Relaxed point defects in MgV3Al2O8 (R-3m)

Each is one defect in a periodic cell, named by the atoms that it adds and removes. Nearby atoms may have rearranged, and its site needn't be the most stable one. Unless it was free, the lattice is the bulk crystal's, which may come from another functional.

One O vacancy (Al16Mg8O63V24), relaxed in r2SCAN:
111
Lattice="5.7695 -9.9821 0.0606 5.7695 9.9821 -0.0606 -5.7695 3.2692 9.629" pbc="T T T"
Mg 8.63 -4.995 0.044
Mg 5.748 -0.008 0.014
Mg 5.77 9.96 -0.05
Al 8.655 -1.672 0.635
Al 5.768 3.317 0.602
Al 5.772 -6.673 0.688
Al 2.88 -1.678 0.666
O 4.312 -5.828 1.238
O 5.745 -3.341 1.222
O 8.635 -3.333 1.234
O 1.426 -0.835 1.243
O 7.2 -0.829 1.211
O 10.088 -0.802 1.242
O -0.04 1.633 1.233
O 2.848 1.641 1.202
O 8.656 1.648 1.24
O 5.75 1.656 1.203
O 1.447 4.162 1.236
O 4.313 4.165 1.179
O 7.198 4.195 1.195
O 5.756 6.669 1.205
O 2.837 -3.359 1.253
O 4.332 -0.828 1.266
V 7.174 -4.137 2.449
V 5.808 -1.684 2.437
V 7.194 0.786 2.404
V 4.289 0.853 2.413
V 2.923 3.307 2.405
V 4.303 5.781 2.375
V 2.906 -6.608 2.472
V 1.463 -4.196 2.454
V 4.298 -4.219 2.466
V -0.003 -1.567 2.491
V -1.33 0.747 2.476
V 1.371 0.772 2.468
O 2.94 9.967 3.538
O 1.434 -2.556 3.6
O 4.344 -2.531 3.62
O 2.858 -0.024 3.638
O 5.757 -0.01 3.638
O -1.427 2.408 3.569
O 1.461 2.449 3.596
O 4.324 2.469 3.625
O 7.235 2.454 3.571
O -0.011 4.957 3.615
O 2.872 4.98 3.608
O 5.803 4.972 3.57
O 4.346 7.444 3.551
O 1.44 7.465 3.599
O 2.89 -4.999 3.73
Al 2.885 -1.698 4.211
Al 0.006 3.288 4.189
Al 5.793 3.301 4.187
Al 2.908 8.298 4.162
Mg 2.875 1.635 4.833
Mg 5.763 6.63 4.79
Mg 2.879 -8.335 4.876
Mg 5.752 -3.358 4.86
Al 0.026 -0.033 5.398
Al 2.901 4.953 5.432
Al 2.912 -5.022 5.529
Al 5.786 -0.039 5.462
O -0.012 -1.697 6.037
O 2.85 -1.714 6.037
O -1.444 0.805 6.015
O 4.324 0.807 6.025
O -2.894 3.285 6.022
O -0.034 3.278 6.012
O 2.873 3.291 6.023
O 5.75 3.284 6.007
O 1.438 5.799 5.995
O 4.353 5.806 6.032
O 2.864 8.277 5.978
O 1.469 10.798 5.997
O 1.434 -4.182 6.062
O 5.756 -1.701 6.054
O 1.46 0.818 6.078
O -1.415 5.814 6.068
V -2.836 -0.045 7.246
V 2.931 -0.049 7.246
V -1.473 2.403 7.242
V 4.3 2.414 7.241
V 1.408 2.489 7.229
V 7.183 2.48 7.229
V 0.054 4.939 7.224
V 1.414 7.404 7.21
V 4.301 7.476 7.194
V 0.044 -5.041 7.283
V 1.406 -2.577 7.271
V 4.292 -2.494 7.264
O 1.458 -0.912 8.423
O 2.858 1.615 8.447
O -4.335 4.09 8.448
O -1.428 4.078 8.395
O 4.349 4.079 8.404
O -0.029 6.607 8.416
O 2.874 6.591 8.418
O -1.447 9.088 8.424
O 1.46 9.076 8.365
O -0.012 11.586 8.391
O -0.025 -3.382 8.493
O 2.864 -3.383 8.481
O -1.45 -0.899 8.471
O -2.912 1.61 8.467
O -0.017 1.61 8.451
O 1.442 4.092 8.455
Al 0.016 -0.055 9.032
Al -2.869 4.934 9.012
Al 2.907 4.932 9.047
Al 0.019 9.928 9.01
Mg 2.881 8.245 9.596
